Relaxed structures from a DFT study of these cases:
- Al on Ga's site with added F near the interface of amorphous Al2O3 on amorphous InGaZnO4
- Al on Ga's site near the interface of amorphous Al2O3 on amorphous InGaZnO4

They can include metastable forms and reference structures, such as a clean host or a free molecule. Learned potentials proposed many of the starting structures, and made any amorphous part.

A periodic cell (Al53FGa19In20O158Zn20, net moment 1 μB), relaxed in r2SCAN:
271
Lattice="11 0 0 0 11 0 0 0 25.6374" pbc="T T T"
Ga 8.28 3.744 0.296
O 7.591 9.472 0.264
O 0.277 9.908 0.269
In 2.582 3.948 0.502
Zn 6.881 0.234 0.602
Zn 3.6 0.517 0.695
O 5.721 7.171 0.66
O 8.988 5.326 1.039
Ga 5.705 5.29 1.091
In 3.595 7.51 1.098
O 1.398 7.704 1.146
In 9.425 9.076 1.119
O 5.899 3.236 1.177
In 10.97 6.127 1.161
O 3.851 5.384 1.34
O 3.114 2.207 1.61
O 9.062 2.649 1.574
Zn 10.968 2.87 1.637
O 3.389 9.749 1.561
O 0.443 0.962 1.742
Zn 1.52 9.641 1.825
O 5.68 0.319 2.161
O 0.927 4.436 2.187
Ga 5.85 2.084 2.555
O 9.729 7.501 2.573
O 8.895 10.495 2.637
O 6.447 5.563 2.876
Zn 8.492 5.78 2.891
Ga 10.473 0.291 3.134
O 4.416 7.713 3.102
Ga 2.939 2.009 3.404
In 4.466 9.896 3.397
Zn 8.869 2.826 3.488
O 0.513 9.709 3.511
O 1.177 6.677 3.726
O 7.183 1.976 3.831
O 4.672 2.693 3.879
Zn 5.057 4.706 4.017
Ga 1.361 4.811 3.965
Ga 10.877 7.95 3.976
O 3.063 0.328 4.07
O 9.348 4.538 4.172
Zn 2.998 7.1 4.3
In 6.195 7.375 4.258
O 10.087 1.504 4.423
O 1.721 2.929 4.372
O 6.255 9.451 4.363
In 7.71 10.941 4.426
O 3.247 5.152 4.58
O 8.062 6.952 5.05
Zn 1.78 10.195 4.96
O 3.109 8.819 5.157
Ga 5.806 2.361 5.474
O 6.263 4.176 5.54
Zn 0.127 2.677 5.661
O 0.801 4.743 5.829
O 10.884 8.101 5.795
In 8.4 5.011 5.915
O 8.995 10.143 5.879
O 6.731 0.912 6.069
O 5.207 6.78 6.051
In 2.771 3.923 6.286
O 4.18 2.284 6.53
Zn 0.428 6.397 6.672
In 8.845 8.207 6.692
O 1.083 10.659 6.717
In 4.085 8.262 6.915
Zn 2.756 0.829 7.146
O 1.531 2.436 7.172
O 9.814 2.391 7.175
Zn 5.806 5.309 7.243
In 10.024 0.267 7.3
O 9.566 6.249 7.321
O 4.323 10.369 7.324
O 1.975 7.415 7.524
Ga 1.002 9.003 7.582
O 7.613 4.452 7.765
O 7.056 8.748 7.771
In 6.44 10.801 7.782
O 4.014 4.503 7.945
Ga 4.42 2.6 8.433
O 10.313 8.895 8.366
In 8.139 2.552 8.506
O 8.346 0.286 8.599
O 6.126 1.893 8.575
In 0.372 2.884 8.882
Zn 8.778 5.57 8.986
O 4.288 8.264 9.031
O 3.359 1.149 9.101
O 2.076 9.599 9.142
O 5.975 5.951 9.198
Ga 3.896 10.22 9.191
O 10.804 0.914 9.373
Zn 2.367 7.533 9.543
O 9.579 3.861 9.622
In 6.372 7.983 9.55
Ga 4.415 5.169 9.722
O 1.856 3.753 10.008
O 5.604 10.473 9.998
Ga 10.317 8.044 10.086
O 4.609 3.392 10.221
O 8.639 7.149 10.189
Zn 1.267 10.943 10.243
O 0.672 6.809 10.317
Zn 5.987 1.569 10.538
In 9.15 0.103 10.584
O 7.924 1.864 10.691
O 3.385 6.279 10.79
O 10.91 9.616 10.988
Ga 3.136 2.653 11.185
O 1.979 1.225 11.488
In 1.298 5.121 11.534
In 8.998 3.328 11.633
O 6.041 7.722 11.607
O 3.526 9.339 11.82
Zn 7.697 6.669 11.924
Ga 4.257 7.534 11.93
O 8.604 9.561 11.904
Zn 5.014 10.546 11.987
O 4.763 1.561 12.088
O 10.875 3.52 12.288
O 2.82 3.932 12.492
O 7.983 4.898 12.476
O 10.203 0.678 12.73
Ga 10.403 9.726 12.834
O 6.659 0.048 12.951
Ga 0.971 1.308 12.977
Ga 2.424 9.103 13.349
O 0.626 8.375 13.393
Al 7.646 9.525 13.408
Ga 5.98 1.872 13.54
O 0.592 5.584 13.5
O 3.364 7.343 13.482
O 7.861 2.344 13.633
F 7.938 7.776 13.564
O 5.795 3.722 13.893
Zn 3.972 4.311 13.877
O 1.498 10.731 13.87
Al 10.998 4.016 14.071
Al 7.608 4.161 14.068
O 0.856 2.464 14.326
O 9.226 9.909 14.433
Al 0.594 6.986 14.504
O 6.24 9.673 14.497
In 9.233 1.191 14.781
O 9.365 3.94 14.84
O 3.064 9.214 15.136
O 7.304 5.546 15.152
O 5.299 1.4 15.3
O 4.001 5.61 15.376
O 10.091 7.203 15.393
Al 3.65 7.484 15.37
O 1.889 6.771 15.642
O 5.504 7.515 15.591
O 3.03 3.372 15.746
Al 1.864 10.395 15.665
Al 6.098 10.888 15.79
Al 9.707 8.916 15.862
O 0.627 4.267 15.992
Al 5.685 5.755 15.968
Al 8.572 6.472 16.018
Al 1.316 2.506 16.071
Al 2.345 5.067 16.096
O 7.774 0.374 16.202
O 2.139 0.981 16.284
O 0.285 9.669 16.318
O 10.433 1.92 16.421
Al 4.569 2.706 16.381
O 8.159 8.208 16.428
Al 9.734 3.63 16.671
O 5.651 4.078 16.805
Al 6.444 8.216 16.956
O 5.428 9.781 16.961
O 8.021 2.878 17.214
O 8.927 5.202 17.226
O 3.749 7.637 17.376
O 6.631 6.301 17.51
Al 7.212 4.407 17.637
O 2.579 10.133 17.656
Al 7.861 1.22 17.771
O 4.218 1.871 17.88
O 2.4 5.199 17.857
Al 4.037 9.267 17.888
O 1.471 2.583 18.033
Al 2.544 1.024 18.127
Al 0.813 9.577 18.069
Al 2.579 6.854 18.41
O 10.281 3.529 18.499
O 6.459 0.583 18.636
O 1.24 7.952 18.57
Al 10.834 1.812 18.699
Al 1.091 4.294 18.711
O 6.702 8.492 18.742
O 10.112 9.117 18.679
O 0.79 0.216 18.83
O 9.267 0.868 18.774
O 0.079 5.749 18.998
Al 7.166 6.804 19.207
Al 9.401 5.046 19.272
Al 5.056 1.51 19.449
O 7.466 4.688 19.384
O 8.891 6.826 19.442
Al 10.613 7.458 19.361
O 4.473 9.327 19.651
Al 9.41 10.358 19.698
Al 6.319 9.97 19.777
O 3.262 0.873 19.865
O 3.372 6.728 19.985
O 5.921 2.79 20.446
O 1.875 4.211 20.369
O 5.89 6.368 20.368
O 0.424 1.931 20.462
O 7.917 10.209 20.522
Al 0.933 0.2 20.734
Al 6.125 4.606 20.794
Al 4.788 7.75 20.755
O 5.498 0.343 20.852
O 2.008 9.75 20.864
Al 3.7 10.467 20.944
O 9.757 4.672 20.987
Al 2.914 5.459 21.106
O 0.064 7.484 21.076
O 10.375 10.436 21.127
Al 1.295 2.978 21.517
O 6.156 8.762 21.462
O 4.352 4.571 21.655
Al 6.56 1.642 21.802
Al 1.632 8.168 21.812
Al 0.029 5.769 21.854
O 3.573 8.235 22.033
Al 7.552 9.595 22.136
O 8.234 2.319 22.242
O 1.792 6.269 22.195
O 7.162 4.849 22.306
Al 8.828 4.166 22.406
O 0.984 0.489 22.548
O 2.695 2.439 22.522
O 0.454 3.975 22.664
O 3.832 10.907 22.749
Al 4.134 3.37 22.93
Al 10.577 10.251 22.899
O 6.941 0.087 22.985
O 9.029 9.072 22.996
O 5.605 2.413 23.111
O 9.768 5.926 23.133
Al 2.459 0.842 23.331
O 0.747 8.879 23.306
O 5.008 6.431 23.61
Al 6.566 5.764 23.71
Al 4.133 7.901 23.652
Al 5.316 10.807 23.717
Al 9.27 7.463 23.784
Al 8.694 1.709 23.864
O 9.982 0.518 24.204
O 9.302 3.517 24.191
O 7.567 7.169 24.195
Al 0.087 3.927 24.346
O 5.356 9.116 24.269
O 4.069 3.495 24.694
O 2.818 8.035 24.779
O 2.156 0.515 24.992
Al 5.713 2.651 25.005
Al 1.039 8.396 25.034
O 6.695 4.604 25.083
O 5.168 0.826 25.16
O 7.484 1.933 25.158
O 1.003 5.134 25.223
Al 6.568 8.224 25.219
O 0.572 2.562 25.345
O 10.259 7.67 25.252
Al 0.451 0.735 25.52

A periodic cell (Al53FGa19In20O158Zn20, charge -1), relaxed in r2SCAN:
271
Lattice="11 0 0 0 11 0 0 0 25.6374" pbc="T T T"
O 7.591 9.479 0.243
Ga 8.28 3.739 0.286
O 0.292 9.911 0.263
In 2.576 3.928 0.493
Zn 6.873 0.234 0.613
O 5.717 7.164 0.639
Zn 3.635 0.496 0.706
O 8.976 5.323 1.021
Ga 5.696 5.279 1.077
In 3.587 7.497 1.095
O 1.396 7.696 1.131
In 9.425 9.08 1.104
O 5.892 3.221 1.168
In 10.96 6.125 1.155
O 3.843 5.37 1.318
O 3.095 2.192 1.605
O 9.053 2.636 1.556
Zn 10.953 2.864 1.648
O 3.373 9.723 1.553
O 0.427 0.959 1.741
Zn 1.51 9.623 1.848
O 5.587 0.313 2.109
O 0.908 4.436 2.175
Ga 5.789 2.065 2.546
O 9.707 7.489 2.539
O 8.86 10.479 2.623
O 6.412 5.539 2.858
Zn 8.454 5.786 2.873
Ga 10.442 0.269 3.117
O 4.375 7.68 3.095
Ga 2.867 1.973 3.395
In 4.403 9.875 3.417
Zn 8.802 2.798 3.463
O 0.476 9.691 3.509
O 1.148 6.672 3.72
O 7.126 1.931 3.819
O 4.607 2.65 3.869
O 2.952 0.286 4.049
Zn 4.999 4.677 3.978
Ga 1.306 4.8 3.965
Ga 10.827 7.928 3.966
O 9.309 4.511 4.124
O 1.634 2.9 4.342
Zn 2.977 7.07 4.33
In 6.143 7.363 4.256
O 6.228 9.444 4.307
O 10.007 1.472 4.393
In 7.694 10.923 4.469
O 3.194 5.109 4.556
O 8.01 6.927 5.006
Zn 1.709 10.13 5.025
O 3.112 8.817 5.138
Ga 5.731 2.321 5.475
O 6.179 4.142 5.503
Zn 0.06 2.595 5.643
O 0.767 4.739 5.829
O 10.798 8.085 5.764
In 8.351 4.984 5.861
O 8.95 10.124 5.927
O 5.102 6.749 6.016
O 6.64 0.866 6.08
In 2.706 3.877 6.266
O 4.105 2.239 6.511
Zn 0.411 6.424 6.644
In 8.793 8.172 6.713
O 1.025 10.599 6.79
In 4.074 8.284 6.93
O 1.46 2.387 7.132
Zn 2.678 0.783 7.183
O 9.75 2.318 7.156
Zn 5.706 5.239 7.19
O 9.536 6.2 7.232
In 9.949 0.185 7.421
O 4.191 10.376 7.393
O 1.948 7.46 7.516
O 7.56 4.386 7.682
O 6.908 8.72 7.653
Ga 0.963 9.008 7.77
In 6.36 10.789 7.841
O 3.904 4.419 7.964
Ga 4.336 2.555 8.422
In 8.077 2.52 8.507
O 10.249 8.877 8.45
O 6.05 1.919 8.572
O 8.258 0.276 8.676
In 0.276 2.885 8.802
Zn 8.711 5.5 8.874
O 4.245 8.252 9.049
O 3.232 1.182 9.142
O 5.846 5.854 9.089
O 2.009 9.598 9.316
Ga 3.827 10.214 9.301
O 10.712 0.947 9.416
Zn 2.387 7.498 9.543
In 6.368 7.851 9.466
O 9.54 3.86 9.57
Ga 4.344 5.094 9.742
O 8.416 7.121 9.843
O 1.714 3.828 9.941
O 5.553 10.526 9.93
O 0.671 6.844 10.236
Ga 10.128 7.917 10.222
O 4.493 3.304 10.282
Zn 1.106 10.951 10.321
Zn 5.903 1.637 10.558
O 7.85 1.981 10.684
In 9.017 0.188 10.752
O 3.366 6.252 10.821
Ga 2.833 2.724 11.018
O 10.631 9.763 11.109
O 1.877 1.24 11.523
In 1.265 5.258 11.539
O 6.086 7.553 11.511
In 9.043 3.342 11.61
O 3.763 9.345 11.846
O 7.675 10.013 11.829
Zn 7.888 6.715 11.927
Ga 4.335 7.493 11.929
Zn 5.576 10.318 11.982
O 9.658 7.55 12.057
O 5.097 1.236 12.25
O 10.857 3.805 12.272
O 2.782 3.946 12.413
O 7.941 4.867 12.437
O 10.026 1.077 12.763
Ga 10.461 9.004 12.791
Ga 0.883 1.222 13.04
Ga 2.678 9.199 13.366
O 3.53 7.349 13.534
O 0.99 8.305 13.476
Al 7.718 9.47 13.479
Ga 5.829 2.052 13.67
O 7.671 2.348 13.723
O 0.907 5.546 13.671
F 7.593 7.792 13.717
Zn 3.875 4.492 13.789
O 5.7 3.892 13.907
O 1.614 10.751 13.89
Al 7.572 4.182 14.018
Al 0.067 4.045 14.055
O 6.359 10.319 14.114
O 9.379 9.725 14.21
O 0.907 2.499 14.313
Al 0.766 6.972 14.604
In 9.245 1.407 14.755
O 9.416 3.838 14.802
O 7.387 5.526 15.165
O 3.201 9.264 15.181
O 5.318 1.524 15.418
O 4.038 5.633 15.41
O 10.174 7.204 15.352
Al 3.752 7.512 15.401
O 5.594 7.533 15.568
Al 1.946 10.422 15.666
Al 6.178 10.992 15.707
O 3.033 3.415 15.785
O 1.987 6.843 15.811
Al 9.805 8.932 15.789
Al 5.748 5.773 15.935
Al 8.627 6.506 16.013
Al 1.355 2.53 16.073
O 0.641 4.294 16.064
Al 2.39 5.094 16.143
O 7.891 0.38 16.163
O 2.183 1.009 16.304
O 0.353 9.684 16.302
O 8.245 8.272 16.373
O 10.506 1.942 16.465
Al 4.572 2.807 16.453
Al 9.826 3.663 16.678
O 5.694 4.144 16.847
O 5.529 9.822 16.846
Al 6.525 8.251 16.921
O 8.076 2.897 17.194
O 9.008 5.226 17.202
O 3.884 7.676 17.406
O 6.755 6.356 17.47
Al 7.29 4.438 17.611
Al 7.92 1.233 17.744
O 2.651 10.158 17.66
Al 4.144 9.331 17.835
O 4.236 1.947 17.933
O 2.477 5.217 17.903
Al 2.58 1.057 18.145
O 1.515 2.61 18.057
Al 0.876 9.597 18.063
Al 2.661 6.897 18.387
O 10.316 3.552 18.52
O 6.498 0.609 18.606
O 1.306 7.975 18.566
Al 10.874 1.832 18.674
Al 1.135 4.319 18.715
O 6.762 8.54 18.707
O 10.178 9.137 18.681
O 0.84 0.235 18.821
O 9.309 0.881 18.77
O 0.123 5.774 18.985
Al 7.223 6.846 19.182
Al 9.45 5.071 19.271
O 7.521 4.717 19.362
O 8.944 6.857 19.433
Al 10.674 7.479 19.352
Al 5.102 1.541 19.454
O 4.537 9.37 19.622
Al 9.46 10.374 19.688
Al 6.369 10.005 19.761
O 3.298 0.889 19.882
O 3.416 6.762 19.988
O 5.938 6.398 20.331
O 5.975 2.82 20.437
O 1.894 4.24 20.385
O 0.455 1.943 20.459
O 7.964 10.23 20.511
Al 0.973 0.219 20.729
Al 4.83 7.777 20.735
O 5.554 0.374 20.842
Al 6.173 4.635 20.769
O 2.042 9.762 20.853
Al 3.734 10.476 20.933
O 9.797 4.697 20.986
Al 2.952 5.484 21.097
O 0.111 7.495 21.071
O 10.416 10.45 21.123
O 6.199 8.783 21.442
Al 1.318 2.993 21.515
O 4.39 4.589 21.633
Al 6.597 1.67 21.796
Al 1.67 8.187 21.806
Al 0.071 5.784 21.857
O 3.617 8.272 22.018
Al 7.59 9.616 22.122
O 8.269 2.336 22.235
O 1.837 6.289 22.202
O 7.197 4.87 22.29
Al 8.866 4.186 22.402
O 1.022 0.5 22.545
O 2.723 2.456 22.514
O 0.476 3.985 22.668
O 3.868 10.928 22.732
Al 4.161 3.391 22.914
Al 10.613 10.265 22.894
O 6.977 0.101 22.979
O 9.058 9.08 22.984
O 5.632 2.437 23.097
O 9.794 5.94 23.125
Al 2.495 0.858 23.33
O 0.777 8.892 23.3
O 5.028 6.439 23.579
Al 4.149 7.906 23.642
Al 6.582 5.766 23.7
Al 5.347 10.812 23.701
Al 9.283 7.472 23.774
Al 8.712 1.713 23.858
O 10.007 0.527 24.193
O 9.319 3.525 24.187
O 7.581 7.172 24.189
Al 0.101 3.927 24.348
O 5.372 9.12 24.254
O 4.077 3.5 24.679
O 2.831 8.028 24.766
O 2.184 0.521 24.989
Al 5.722 2.654 24.993
Al 1.053 8.398 25.03
O 5.18 0.834 25.133
O 7.494 1.937 25.144
O 6.692 4.597 25.068
O 1.008 5.14 25.218
O 10.267 7.68 25.24
Al 6.573 8.223 25.212
O 0.591 2.565 25.348
Al 0.478 0.735 25.523

A periodic cell (Al53FGa19In20O158Zn20, charge -1), relaxed in r2SCAN:
271
Lattice="11 0 0 0 11 0 0 0 25.6374" pbc="T T T"
Ga 8.278 3.731 0.281
O 7.587 9.463 0.254
O 0.284 9.898 0.262
In 2.578 3.933 0.486
Zn 6.863 0.222 0.588
O 5.719 7.158 0.643
Zn 3.616 0.498 0.7
O 8.975 5.318 1.021
Ga 5.703 5.277 1.081
In 10.959 6.118 1.145
In 3.592 7.495 1.095
O 1.395 7.686 1.126
In 9.423 9.065 1.114
O 5.893 3.221 1.167
O 3.847 5.369 1.321
O 3.1 2.198 1.6
O 9.062 2.643 1.562
Zn 10.968 2.864 1.64
O 3.382 9.72 1.555
O 0.432 0.954 1.736
Zn 1.514 9.611 1.834
O 5.62 0.311 2.117
O 0.915 4.444 2.182
Ga 5.828 2.065 2.546
O 9.726 7.478 2.564
O 8.895 10.467 2.642
O 6.438 5.544 2.866
Zn 8.478 5.758 2.879
Ga 10.474 0.268 3.13
O 4.409 7.682 3.102
Ga 2.908 1.994 3.395
In 4.444 9.876 3.405
Zn 8.842 2.799 3.475
O 0.511 9.688 3.518
O 1.194 6.692 3.735
O 7.164 1.933 3.816
O 4.649 2.667 3.87
O 3.01 0.305 4.039
Zn 5.045 4.684 4.005
Ga 1.361 4.82 3.962
Ga 10.855 7.929 3.985
O 9.319 4.513 4.16
O 1.688 2.928 4.35
In 6.18 7.36 4.274
O 6.257 9.438 4.324
O 10.06 1.479 4.41
Zn 3.011 7.101 4.353
In 7.717 10.918 4.457
O 3.244 5.139 4.581
Zn 1.774 10.152 4.996
O 8.035 6.938 5.076
O 3.181 8.846 5.159
Ga 5.768 2.334 5.478
O 6.228 4.15 5.53
Zn 0.093 2.661 5.644
O 0.802 4.757 5.825
O 10.836 8.082 5.794
In 8.374 4.986 5.908
O 8.971 10.118 5.927
O 6.674 0.872 6.065
O 5.178 6.77 6.072
In 2.748 3.915 6.291
O 4.138 2.267 6.521
Zn 0.439 6.416 6.682
O 1.065 10.626 6.745
In 8.834 8.176 6.763
In 4.137 8.303 6.959
O 1.483 2.432 7.143
Zn 2.691 0.82 7.186
O 9.763 2.374 7.154
In 9.999 0.245 7.345
Zn 5.769 5.287 7.261
O 9.572 6.185 7.295
O 4.296 10.395 7.403
O 2.021 7.476 7.479
O 7.564 4.417 7.748
Ga 0.988 9.012 7.698
O 6.985 8.738 7.781
In 6.418 10.799 7.824
O 3.985 4.471 7.976
Ga 4.389 2.576 8.426
O 10.299 8.85 8.444
In 8.101 2.527 8.546
O 8.316 0.275 8.63
O 6.088 1.885 8.572
In 0.301 2.893 8.833
Zn 8.761 5.483 8.949
O 3.268 1.195 9.109
O 4.336 8.305 9.1
O 5.912 5.912 9.235
O 2.06 9.614 9.218
Ga 3.87 10.257 9.28
O 10.794 0.909 9.359
Zn 2.445 7.532 9.497
O 9.531 3.791 9.643
In 6.448 7.888 9.609
Ga 4.389 5.112 9.782
O 1.742 3.834 9.959
O 8.475 7.103 9.974
O 0.757 6.791 10.122
Ga 10.279 7.935 10.235
O 5.49 10.601 10.159
O 4.532 3.317 10.256
Zn 1.18 10.908 10.334
Zn 5.936 1.58 10.58
In 9.132 0.116 10.652
O 7.862 1.843 10.705
O 3.426 6.314 10.824
Ga 2.887 2.746 11.036
O 10.756 9.702 11.098
O 1.933 1.245 11.511
In 1.274 5.299 11.557
In 9.088 3.115 11.726
O 5.973 8.057 11.719
O 3.381 9.383 11.815
Ga 4.194 7.627 11.93
O 8.262 9.71 11.903
Zn 8.418 6.388 11.954
O 9.965 7.393 12.064
Zn 4.809 10.617 12.167
O 4.933 1.504 12.263
O 10.791 3.981 12.285
O 2.828 4.009 12.374
O 7.874 4.691 12.388
O 10.053 1.171 12.603
Ga 10.11 9.089 12.797
Al 7.006 9.016 12.871
Ga 0.904 1.258 13.016
Ga 2.416 9.175 13.415
O 3.417 7.396 13.528
F 7.774 7.691 13.619
O 0.762 8.398 13.57
Ga 5.83 2.14 13.692
O 1.003 5.558 13.726
O 7.692 2.291 13.754
Zn 3.848 4.466 13.825
O 6.086 10.196 13.809
O 1.586 10.83 13.936
O 5.721 3.941 13.979
Al 0.051 4.103 14.071
Al 7.628 4.161 14.065
O 0.935 2.569 14.242
O 9.511 9.918 14.373
Al 0.717 7.003 14.614
In 9.207 1.054 14.669
O 9.388 3.96 14.771
O 7.37 5.546 15.146
O 3.14 9.278 15.175
O 5.235 1.452 15.34
O 3.989 5.652 15.393
O 10.141 7.174 15.388
Al 3.703 7.527 15.395
O 5.572 7.527 15.487
Al 6.067 10.869 15.494
Al 1.895 10.428 15.702
O 3.007 3.413 15.753
O 1.943 6.867 15.836
Al 9.799 8.924 15.806
Al 5.717 5.751 15.879
Al 1.298 2.515 16.025
Al 8.611 6.482 16.032
O 7.718 0.303 16.072
O 0.602 4.269 16.067
Al 2.338 5.098 16.111
O 2.151 1.018 16.313
O 10.425 1.899 16.294
Al 4.528 2.761 16.422
O 8.223 8.241 16.384
O 0.362 9.649 16.369
Al 9.732 3.588 16.615
O 5.647 4.111 16.803
O 5.486 9.789 16.751
Al 6.495 8.225 16.88
O 7.999 2.838 17.144
O 8.936 5.168 17.206
O 6.679 6.336 17.447
O 3.876 7.677 17.381
Al 7.228 4.389 17.593
Al 7.829 1.155 17.656
O 2.639 10.165 17.683
Al 4.135 9.333 17.813
O 4.203 1.931 17.922
O 2.443 5.199 17.878
O 1.444 2.581 18.045
Al 2.543 1.055 18.146
Al 0.869 9.566 18.1
Al 2.649 6.88 18.352
O 10.243 3.495 18.478
O 6.444 0.564 18.602
O 1.294 7.942 18.595
O 9.258 0.825 18.68
Al 10.822 1.806 18.709
Al 1.087 4.299 18.665
O 6.705 8.531 18.676
O 10.16 9.101 18.696
O 0.799 0.216 18.842
O 0.063 5.737 18.942
Al 7.174 6.835 19.147
Al 9.393 5.032 19.229
O 7.465 4.676 19.341
Al 10.634 7.44 19.336
Al 5.07 1.521 19.447
O 8.894 6.826 19.402
O 4.506 9.364 19.61
Al 6.337 9.992 19.748
Al 9.428 10.352 19.666
O 3.261 0.892 19.889
O 3.406 6.738 19.956
O 5.918 6.385 20.326
O 5.941 2.798 20.435
O 1.856 4.223 20.35
O 0.403 1.927 20.474
O 7.934 10.212 20.496
Al 0.939 0.201 20.734
Al 4.804 7.761 20.715
O 5.52 0.358 20.845
Al 6.146 4.618 20.753
O 2.012 9.745 20.849
Al 3.706 10.466 20.923
O 9.759 4.677 20.958
Al 2.924 5.464 21.059
O 0.069 7.466 21.058
O 10.373 10.447 21.117
O 6.17 8.769 21.433
Al 1.295 2.988 21.496
O 4.359 4.574 21.619
Al 6.57 1.653 21.787
Al 0.038 5.76 21.832
Al 1.639 8.159 21.786
O 3.591 8.244 22.005
Al 7.565 9.6 22.108
O 8.245 2.32 22.229
O 1.81 6.267 22.169
O 7.171 4.851 22.281
Al 8.84 4.168 22.384
O 0.997 0.473 22.548
O 2.693 2.446 22.509
O 0.448 3.973 22.651
O 3.841 10.909 22.731
Al 4.139 3.379 22.903
Al 10.583 10.245 22.886
O 6.957 0.087 22.972
O 9.032 9.065 22.978
O 5.61 2.422 23.094
O 9.774 5.92 23.114
Al 2.471 0.845 23.323
O 0.749 8.864 23.289
O 5.013 6.425 23.589
Al 4.136 7.894 23.629
Al 6.569 5.754 23.691
Al 5.326 10.801 23.692
Al 8.695 1.7 23.85
Al 9.272 7.457 23.766
O 9.986 0.511 24.194
O 9.303 3.511 24.18
O 7.57 7.157 24.183
O 5.363 9.109 24.248
Al 0.086 3.916 24.334
O 4.066 3.494 24.671
O 2.824 8.025 24.762
O 2.168 0.514 24.986
Al 5.712 2.649 24.987
Al 1.044 8.387 25.02
O 5.167 0.822 25.132
O 7.484 1.926 25.144
O 6.689 4.589 25.064
O 1 5.125 25.21
O 10.255 7.667 25.238
Al 6.567 8.213 25.204
O 0.574 2.555 25.339
Al 0.461 0.725 25.516
